Relaxed structures from a DFT study of randomly placed Ge atoms on Si sites in NiSi (Pnma); 6.2 per 100 lattice sites, or 12% of the Si sites

They can include metastable forms, forms that only their symmetry keeps from distorting, and reference structures, such as a clean host or a free molecule. Many lattices were held, and may come from another functional. Learned potentials proposed many of the starting structures, and made any amorphous part.

A periodic cell (12 Ge, 96 Ni and 84 Si atoms), relaxed in PBEsol with the lattice free:
192
Lattice="-0.0004 6.6323 -11.2133 -10.3478 -6.6231 -5.6016 -10.3475 6.6232 5.601" pbc="T T T"
Ni -10.378 -0.826 -15.039
Si -12.002 0.831 -14.47
Si -13.878 2.499 -13.545
Ge -8.711 2.493 -13.51
Ni -15.472 4.202 -13.005
Ni -10.335 0.795 -12.94
Ni -10.327 4.2 -12.944
Ni -5.174 4.175 -12.94
Ni -12.882 0.837 -12.272
Ni -12.861 4.152 -12.296
Ni -7.695 0.779 -12.235
Ni -7.7 4.196 -12.239
Si -11.29 -0.836 -11.664
Si -11.273 2.493 -11.682
Si -6.12 2.482 -11.671
Si -16.466 5.831 -11.673
Si -11.284 5.823 -11.662
Si -6.112 5.825 -11.658
Si -9.425 -2.453 -10.756
Si -14.556 0.818 -10.777
Si -9.412 0.825 -10.75
Si -9.409 4.149 -10.748
Si -4.26 4.149 -10.748
Ge -14.554 4.152 -10.711
Ni -12.975 -0.831 -10.156
Ni -7.805 2.483 -10.158
Ni -18.17 5.833 -10.176
Ni -7.81 5.81 -10.155
Ni -7.802 -0.829 -10.146
Ni -12.939 2.446 -10.145
Ni -2.667 5.807 -10.124
Ni -12.946 5.856 -10.14
Ni -10.368 -4.084 -9.467
Ni -10.392 -0.812 -9.461
Ni -10.386 2.484 -9.47
Ni -5.228 2.485 -9.466
Ni -10.393 5.798 -9.464
Ni -5.228 5.791 -9.461
Ni -15.551 5.887 -9.454
Ni -15.534 2.387 -9.428
Si -12.002 -2.466 -8.86
Si -11.991 0.818 -8.858
Si -6.826 0.83 -8.872
Ge -17.138 4.134 -8.891
Si -11.997 4.144 -8.883
Si -6.834 4.143 -8.879
Si -1.661 4.156 -8.861
Si -6.825 7.447 -8.867
Si -17.181 7.456 -8.874
Si -11.976 7.47 -8.866
Si -13.873 -0.804 -7.954
Si -8.685 -0.814 -7.954
Si -8.693 2.483 -7.954
Si -3.548 2.515 -7.952
Si -8.71 5.782 -7.962
Si -8.684 9.099 -7.952
Si -13.852 2.472 -7.937
Si -19.05 5.802 -7.939
Si -13.856 5.808 -7.945
Si -3.521 5.79 -7.944
Ge -13.9 9.099 -7.937
Ni -10.286 -2.423 -7.372
Ni -10.297 0.83 -7.355
Ni -5.133 0.834 -7.36
Ni -10.306 4.131 -7.365
Ni -5.147 4.15 -7.354
Ni -5.102 7.414 -7.39
Ni -10.28 10.716 -7.379
Ni -15.481 0.825 -7.336
Ni -15.435 4.143 -7.322
Ni -15.509 7.417 -7.332
Ni -10.307 7.461 -7.347
Ni -7.712 -2.466 -6.657
Ni -12.914 -2.431 -6.67
Ni -12.886 0.826 -6.654
Ni -7.713 0.83 -6.668
Ni -12.879 4.139 -6.672
Ni -7.719 4.144 -6.671
Ni -2.555 4.144 -6.659
Ni -7.761 7.404 -6.683
Ni -12.907 10.781 -6.652
Ni -7.733 10.808 -6.684
Ni -18.075 4.159 -6.635
Ni -12.867 7.416 -6.631
Ge -11.31 -4.134 -6.097
Si -11.275 -0.815 -6.058
Si -6.105 -0.821 -6.075
Si -16.455 2.498 -6.065
Si -11.279 2.482 -6.075
Si -6.112 2.484 -6.076
Si -11.275 5.781 -6.071
Si -6.115 5.807 -6.071
Si -11.291 9.12 -6.062
Ge -6.14 9.097 -6.109
Ge -11.29 12.44 -6.092
Si -16.445 5.776 -6.042
Si -9.415 0.822 -5.155
Si -9.401 4.124 -5.164
Si -9.39 10.77 -5.152
Si -9.388 -5.782 -5.113
Si -14.578 -2.487 -5.135
Si -9.399 -2.466 -5.137
Si -14.584 0.832 -5.141
Si -4.242 0.824 -5.149
Si -14.569 4.147 -5.147
Si -4.26 4.157 -5.145
Si -14.581 7.449 -5.141
Si -9.447 7.451 -5.144
Ni -7.794 -4.121 -4.567
Ni -12.97 -0.819 -4.553
Ni -7.797 -0.816 -4.554
Ni -7.823 2.441 -4.58
Ni -18.165 2.55 -4.572
Ni -12.967 2.481 -4.559
Ni -2.658 2.543 -4.565
Ni -12.987 5.752 -4.566
Ni -7.83 5.849 -4.577
Ni -13.006 9.158 -4.576
Ni -13.012 -4.145 -4.513
Ni -7.853 9.051 -4.54
Ni -10.408 -4.132 -3.856
Ni -15.536 -0.853 -3.874
Ni -10.389 -0.822 -3.855
Ni -5.226 -0.82 -3.864
Ni -5.2 2.447 -3.877
Ni -15.536 2.529 -3.873
Ni -10.39 2.481 -3.871
Ni -10.367 5.743 -3.875
Ni -15.558 5.798 -3.851
Ni -5.198 5.86 -3.876
Ni -10.37 9.167 -3.87
Si -11.998 -2.478 -3.273
Si -6.822 -2.459 -3.271
Ge -17.155 0.838 -3.301
Si -11.994 0.832 -3.27
Si -6.83 0.83 -3.259
Ge -1.638 0.827 -3.286
Si -12 4.126 -3.262
Ge -6.81 4.149 -3.3
Si -17.169 4.155 -3.26
Ge -11.978 7.462 -3.292
Si -6.843 7.447 -3.236
Si -13.849 -0.823 -2.352
Si -13.869 2.473 -2.357
Si -8.689 -0.819 -2.345
Si -3.558 -0.848 -2.329
Si -19.042 2.524 -2.338
Si -8.703 2.461 -2.347
Si -3.545 2.51 -2.335
Si -13.878 5.787 -2.324
Si -8.712 5.805 -2.328
Si -8.699 9.116 -2.321
Ni -10.305 0.819 -1.75
Ni -15.482 4.137 -1.752
Ni -10.276 4.097 -1.778
Ni -10.306 10.765 -1.752
Ni -15.445 0.825 -1.73
Ni -5.144 0.835 -1.744
Ni -5.112 4.154 -1.718
Ni -10.262 7.506 -1.73
Ni -12.88 0.835 -1.063
Ni -7.714 0.835 -1.051
Ni -2.632 0.827 -1.051
Ni -12.916 4.092 -1.075
Ni -18.074 0.841 -1.042
Ni -7.728 4.128 -1.042
Ni -12.936 7.508 -1.048
Ni -7.714 7.453 -1.044
Si -16.462 2.482 -0.479
Si -11.267 2.478 -0.469
Si -6.108 2.493 -0.454
Ge -11.308 5.795 -0.486
Si -6.112 5.793 -0.453
Si -11.288 9.126 -0.449
Si -14.572 0.851 0.448
Si -14.609 4.122 0.448
Si -9.413 0.823 0.461
Si -4.268 0.828 0.482
Si -9.401 4.104 0.456
Si -9.392 7.474 0.487
Ni -12.959 2.489 1.024
Ni -7.829 5.757 1.024
Ni -7.8 2.465 1.06
Ni -13.04 5.738 1.062
Ni -15.61 2.48 1.715
Ni -10.386 2.478 1.745
Ni -10.347 5.752 1.75
Ni -5.222 2.488 1.752
Si -11.987 4.141 2.344
Si -6.829 4.14 2.327
Si -8.694 5.786 3.258
Ni -10.215 7.463 3.83

A periodic cell (12 Ge, 96 Ni and 84 Si atoms), relaxed in PBEsol with the lattice free:
192
Lattice="-0.0003 -0.0002 -11.1468 -10.2958 -10.0238 -0.0004 -10.2946 10.0225 -0.0002" pbc="T T T"
Si -9.372 -5.861 -10.669
Si -14.496 -5.844 -10.662
Si -14.504 -2.48 -10.691
Si -9.365 -2.5 -10.68
Si -4.212 -2.503 -10.668
Si -19.664 0.829 -10.668
Si -14.516 0.836 -10.676
Ge -9.378 0.839 -10.665
Si -4.183 0.823 -10.687
Si -14.5 4.154 -10.687
Si -9.378 4.184 -10.69
Si -9.378 7.521 -10.677
Ni -7.771 -7.53 -10.1
Ni -12.903 -4.173 -10.111
Ni -7.781 -4.218 -10.119
Ni -18.065 -0.834 -10.093
Ni -12.917 -0.82 -10.097
Ni -7.763 -0.819 -10.102
Ni -2.603 -0.84 -10.094
Ni -12.913 2.496 -10.095
Ni -7.785 2.505 -10.091
Ni -2.612 2.496 -10.084
Ni -12.909 5.851 -10.102
Ni -7.792 5.884 -10.127
Ni -10.353 -7.525 -9.41
Ni -10.334 -4.168 -9.423
Ni -5.156 -4.225 -9.429
Ni -15.456 -4.132 -9.445
Ni -10.373 -0.876 -9.39
Ni -15.49 -0.833 -9.412
Ni -5.156 -0.791 -9.42
Ni -15.478 2.504 -9.414
Ni -5.141 2.459 -9.394
Ni -10.404 2.56 -9.42
Ni -10.35 5.843 -9.416
Ni -10.333 9.178 -9.411
Ge -6.761 -2.514 -8.851
Ge -6.752 4.196 -8.85
Si -6.791 -5.862 -8.839
Si -11.939 -5.838 -8.843
Si -17.099 -2.511 -8.842
Si -11.946 -2.511 -8.848
Si -17.082 0.84 -8.835
Si -11.948 0.832 -8.829
Si -6.78 0.829 -8.82
Si -1.64 0.822 -8.826
Si -11.962 4.19 -8.83
Si -11.936 7.513 -8.833
Si -8.667 -7.521 -7.921
Si -13.789 -4.167 -7.915
Si -8.657 -4.181 -7.883
Si -18.934 -0.842 -7.889
Si -13.802 -0.837 -7.898
Si -8.673 -0.818 -7.894
Si -3.483 -0.832 -7.9
Si -13.777 2.501 -7.895
Si -3.486 2.5 -7.871
Si -13.789 5.844 -7.889
Si -8.675 5.847 -7.897
Ge -8.695 2.5 -7.837
Ni -15.395 -2.547 -7.363
Ni -10.229 -9.237 -7.334
Ni -10.236 -5.814 -7.344
Ni -10.253 -2.51 -7.315
Ni -5.037 -2.464 -7.305
Ni -10.294 0.794 -7.292
Ni -5.099 0.834 -7.297
Ni -15.375 0.875 -7.335
Ni -15.372 4.13 -7.338
Ni -10.287 4.222 -7.29
Ni -5.067 4.178 -7.273
Ni -10.255 7.525 -7.309
Ni -12.793 -2.507 -6.664
Ni -7.701 -5.899 -6.646
Ni -12.845 -5.809 -6.643
Ni -7.721 -2.461 -6.613
Ni -12.826 0.828 -6.622
Ni -7.651 0.787 -6.591
Ni -2.552 0.798 -6.627
Ni -17.997 0.885 -6.643
Ni -12.823 4.177 -6.624
Ni -7.678 4.22 -6.569
Ni -12.814 7.52 -6.626
Ni -7.706 7.474 -6.637
Ge -11.24 -7.521 -6.068
Si -11.212 -4.182 -6.065
Ge -6.098 -4.176 -6.088
Ge -16.404 -0.828 -6.078
Si -11.227 -0.851 -6.037
Si -6.058 -0.847 -6.029
Si -0.924 -0.835 -6.038
Si -16.36 2.505 -6.038
Si -11.227 2.506 -6.049
Si -6.078 2.508 -6.037
Si -6.087 5.841 -6.042
Si -11.225 5.866 -6.036
Si -14.516 -5.845 -5.092
Si -9.355 -5.845 -5.1
Ge -14.482 -2.522 -5.074
Si -9.385 -2.509 -5.097
Si -4.191 -2.498 -5.088
Si -19.647 0.827 -5.098
Si -14.503 0.849 -5.1
Si -9.365 0.826 -5.101
Si -4.226 0.836 -5.094
Si -14.503 4.166 -5.099
Si -9.377 4.185 -5.087
Si -9.378 7.521 -5.097
Ni -7.766 -7.518 -4.524
Ni -12.864 -4.235 -4.533
Ni -7.784 -4.174 -4.512
Ni -7.769 -0.851 -4.528
Ni -18.091 -0.841 -4.487
Ni -12.897 -0.798 -4.512
Ni -2.611 -0.823 -4.522
Ni -12.908 2.511 -4.527
Ni -7.768 2.502 -4.525
Ni -2.651 2.505 -4.491
Ni -12.904 5.846 -4.543
Ni -7.781 5.866 -4.513
Ni -10.367 -4.19 -3.864
Ni -10.314 -7.53 -3.811
Ni -15.548 -4.212 -3.837
Ni -5.211 -4.177 -3.842
Ni -15.497 -0.789 -3.791
Ni -10.35 -0.832 -3.842
Ni -5.181 -0.842 -3.836
Ni -15.49 2.497 -3.836
Ni -10.335 2.5 -3.846
Ni -5.198 2.506 -3.832
Ni -10.35 5.854 -3.831
Ni -10.338 9.203 -3.833
Si -6.785 -5.86 -3.261
Si -11.93 -2.499 -3.281
Si -6.781 -2.494 -3.258
Si -6.786 0.823 -3.279
Si -11.948 0.851 -3.261
Si -11.924 4.164 -3.272
Si -6.815 4.171 -3.26
Si -11.923 7.535 -3.269
Si -11.918 -5.89 -3.245
Si -17.094 -2.497 -3.244
Si -17.099 0.837 -3.244
Si -1.641 0.844 -3.25
Si -8.634 -7.526 -2.31
Ge -13.807 -4.176 -2.292
Ge -8.675 -4.177 -2.268
Si -18.953 -0.832 -2.301
Si -13.792 -0.823 -2.313
Si -8.656 -0.847 -2.346
Si -3.482 -0.841 -2.325
Si -13.794 2.504 -2.322
Si -8.653 2.499 -2.322
Si -3.507 2.5 -2.305
Ge -13.81 5.85 -2.283
Si -8.659 5.867 -2.32
Ni -10.269 0.833 -1.773
Ni -5.073 0.79 -1.77
Ni -10.247 -9.189 -1.73
Ni -10.268 -5.898 -1.709
Ni -15.423 -2.459 -1.724
Ni -10.281 -2.462 -1.727
Ni -5.122 -2.464 -1.715
Ni -15.399 0.842 -1.73
Ni -15.421 4.128 -1.723
Ni -10.251 4.178 -1.747
Ni -5.116 4.174 -1.743
Ni -10.252 7.524 -1.734
Ni -12.824 0.84 -1.051
Ni -7.681 0.787 -1.111
Ni -2.515 0.827 -1.052
Ni -7.71 4.213 -1.07
Ni -12.801 -5.893 -1.02
Ni -7.658 -5.898 -1.023
Ni -17.982 -2.497 -1.047
Ni -12.805 -2.464 -1.035
Ni -7.657 -2.455 -1.024
Ni -17.976 0.831 -1.041
Ni -12.802 4.14 -1.036
Ni -12.799 7.56 -1.026
Si -11.222 -7.545 -0.451
Si -11.221 -4.177 -0.48
Si -6.079 -4.183 -0.477
Si -16.38 -0.82 -0.46
Si -11.24 -0.825 -0.47
Si -6.062 -0.814 -0.453
Si -0.913 -0.829 -0.462
Si -16.366 2.483 -0.451
Si -11.237 2.512 -0.494
Ge -6.094 2.485 -0.493
Si -11.225 5.849 -0.477
Si -6.079 5.858 -0.482

A periodic cell (12 Ge, 96 Ni and 84 Si atoms), relaxed in PBEsol with the lattice free:
192
Lattice="5.1929 0.0011 -11.2122 10.3827 6.5995 5.604 5.1965 -13.2098 0.003" pbc="T T T"
Si 6.148 -2.49 -10.751
Ni 7.758 -4.14 -10.155
Ni 7.797 -0.878 -10.168
Ni 7.764 -7.405 -10.145
Ni 10.341 -7.432 -9.459
Ni 10.349 -4.138 -9.46
Ni 5.102 -0.877 -9.468
Ni 10.323 -10.68 -9.433
Si 8.721 -9.064 -8.861
Si 8.74 -5.774 -8.853
Si 8.748 -2.511 -8.861
Si 8.724 0.838 -8.886
Si 13.919 -9.056 -8.85
Si 12.04 -7.439 -7.959
Si 6.86 -4.143 -7.956
Si 12.009 -0.807 -7.959
Si 12.044 -10.712 -7.948
Si 6.863 -7.418 -7.949
Si 12.023 -4.14 -7.917
Ge 6.832 -0.838 -7.92
Ni 10.425 -9.065 -7.348
Ni 15.592 -9.037 -7.328
Ni 15.614 -5.861 -7.347
Ni 10.427 -5.793 -7.341
Ni 5.213 -2.539 -7.342
Ni 10.426 -2.48 -7.347
Ni 10.375 0.781 -7.336
Ni 5.209 0.871 -7.346
Ni 7.841 -9.064 -6.662
Ni 13.019 -9.068 -6.654
Ni 7.841 -5.778 -6.653
Ni 12.993 -5.818 -6.658
Ni 7.853 -2.54 -6.636
Ni 12.973 -2.425 -6.643
Ni 13.034 0.776 -6.631
Ni 7.839 0.875 -6.644
Ni 13.032 4.153 -6.608
Si 9.444 -10.712 -6.064
Si 9.457 -4.142 -6.05
Ge 14.623 -4.112 -6.081
Si 4.261 -0.829 -6.09
Si 9.442 2.49 -6.061
Si 14.645 2.463 -6.059
Si 14.645 5.761 -6.066
Si 9.451 -7.428 -6.049
Si 14.63 -7.431 -6.02
Si 9.422 -0.847 -6.048
Si 14.64 -0.813 -6.017
Si 6.141 -9.061 -5.168
Si 11.312 -9.064 -5.152
Si 6.139 -5.779 -5.151
Si 6.119 -2.505 -5.154
Si 6.125 0.836 -5.156
Si 11.318 -5.784 -5.131
Si 16.529 -5.794 -5.118
Si 11.312 -2.485 -5.139
Si 16.549 -2.451 -5.12
Si 11.312 0.812 -5.147
Si 16.519 0.822 -5.146
Si 11.325 4.141 -5.138
Ni 7.759 -10.711 -4.557
Ni 7.746 -7.428 -4.555
Ni 7.702 -0.876 -4.583
Ni 7.711 2.528 -4.579
Ni 12.943 2.455 -4.559
Ni 12.934 -7.428 -4.534
Ni 18.14 -7.439 -4.534
Ni 7.749 -4.14 -4.538
Ni 12.907 -4.127 -4.517
Ni 18.135 -4.126 -4.542
Ni 2.597 -0.796 -4.547
Ni 12.933 -0.829 -4.537
Ni 10.334 -10.721 -3.866
Ni 5.159 -7.426 -3.864
Ni 10.345 -7.433 -3.853
Ni 10.33 -4.129 -3.852
Ni 10.359 -0.859 -3.869
Ni 5.137 -0.83 -3.88
Ni 10.365 2.498 -3.884
Ni 15.541 2.468 -3.857
Ni 15.537 -7.43 -3.838
Ni 5.158 -4.142 -3.85
Ni 15.562 -4.113 -3.833
Ni 15.541 -0.822 -3.84
Si 8.726 -9.07 -3.259
Si 13.916 -9.088 -3.262
Si 8.725 -5.791 -3.259
Si 13.928 -5.764 -3.253
Si 19.116 -5.78 -3.265
Si 3.539 -2.49 -3.273
Si 8.714 -2.473 -3.258
Si 13.924 -2.479 -3.256
Si 3.543 0.845 -3.279
Ge 8.727 0.823 -3.296
Si 13.927 0.821 -3.264
Si 13.914 4.099 -3.276
Si 6.864 -10.724 -2.353
Si 6.843 -7.449 -2.36
Si 6.806 -0.831 -2.362
Si 12.058 -0.826 -2.355
Si 6.817 2.474 -2.358
Si 12.058 2.459 -2.367
Si 12.058 -7.436 -2.339
Si 17.243 -7.442 -2.342
Si 6.857 -4.133 -2.336
Si 12.022 -4.105 -2.345
Si 17.257 -4.12 -2.339
Si 1.688 -0.824 -2.336
Ni 10.424 -9.069 -1.756
Ni 10.445 -5.824 -1.777
Ni 15.654 -5.74 -1.769
Ni 5.226 -2.499 -1.752
Ni 15.631 -2.468 -1.755
Ni 10.437 -2.423 -1.771
Ni 5.225 0.828 -1.76
Ni 15.627 0.821 -1.751
Ni 10.436 4.065 -1.799
Ni 5.238 -9.092 -1.745
Ni 5.249 -5.781 -1.741
Ni 10.462 0.815 -1.74
Ni 7.829 -9.071 -1.056
Ni 13 -9.139 -1.073
Ni 7.803 -5.836 -1.072
Ni 18.226 -5.783 -1.06
Ni 13 -5.724 -1.076
Ni 2.65 -2.495 -1.063
Ni 13.026 -2.466 -1.063
Ni 7.792 -2.423 -1.069
Ni 2.677 0.835 -1.093
Ni 7.788 0.812 -1.054
Ni 13.042 0.816 -1.065
Ni 13.058 4.109 -1.096
Si 9.44 -10.716 -0.477
Si 9.45 -7.433 -0.454
Ge 14.614 -7.429 -0.495
Si 4.263 -4.137 -0.451
Ge 9.407 -4.128 -0.5
Si 14.653 -4.113 -0.47
Si 4.259 -0.839 -0.48
Si 14.65 -0.828 -0.466
Si 9.431 2.434 -0.471
Si 4.275 -7.425 -0.448
Si 9.435 -0.808 -0.449
Si 14.645 2.444 -0.446
Si 11.31 -9.096 0.44
Si 11.334 -5.79 0.442
Si 6.089 0.829 0.443
Si 11.345 0.808 0.425
Ge 6.17 -12.385 0.5
Si 6.13 -9.076 0.456
Si 6.124 -5.797 0.458
Si 16.547 -5.751 0.455
Si 6.121 -2.48 0.46
Si 11.326 -2.454 0.454
Ge 11.364 4.084 0.479
Ni 12.862 -7.452 1.038
Ni 12.934 -4.074 1.001
Ni 7.7 -0.783 1.029
Ni 7.728 2.423 1.011
Ni 7.772 -10.679 1.07
Ni 7.747 -7.43 1.054
Ni 7.69 -4.176 1.075
Ni 12.959 -0.826 1.05
Ni 12.978 2.407 1.072
Ni 10.338 -7.432 1.744
Ni 10.349 -4.171 1.722
Ni 15.564 -4.082 1.727
Ni 5.131 -0.828 1.741
Ni 10.376 -0.778 1.734
Ni 5.111 2.488 1.712
Ni 15.613 -7.394 1.762
Ni 10.352 2.364 1.759
Ge 13.94 -5.781 2.312
Ge 8.742 -2.466 2.328
Si 13.937 -2.463 2.338
Ge 8.771 4.119 2.32
Si 8.72 -5.793 2.362
Si 8.717 0.797 2.357
Si 13.94 0.801 2.368
Si 12.029 -7.446 3.28
Ge 12.018 -4.119 3.304
Si 12.073 -0.807 3.251
Si 12.053 2.446 3.265
Ge 6.806 2.462 3.295
Ni 15.647 -5.772 3.87
Ni 10.46 -2.367 3.894
Ni 10.429 0.801 3.869
Ni 10.473 4.11 3.89
Ni 13.039 -5.826 4.608
Ni 13.056 -2.427 4.578
Ni 13.036 0.818 4.564
Si 14.627 -4.125 5.156
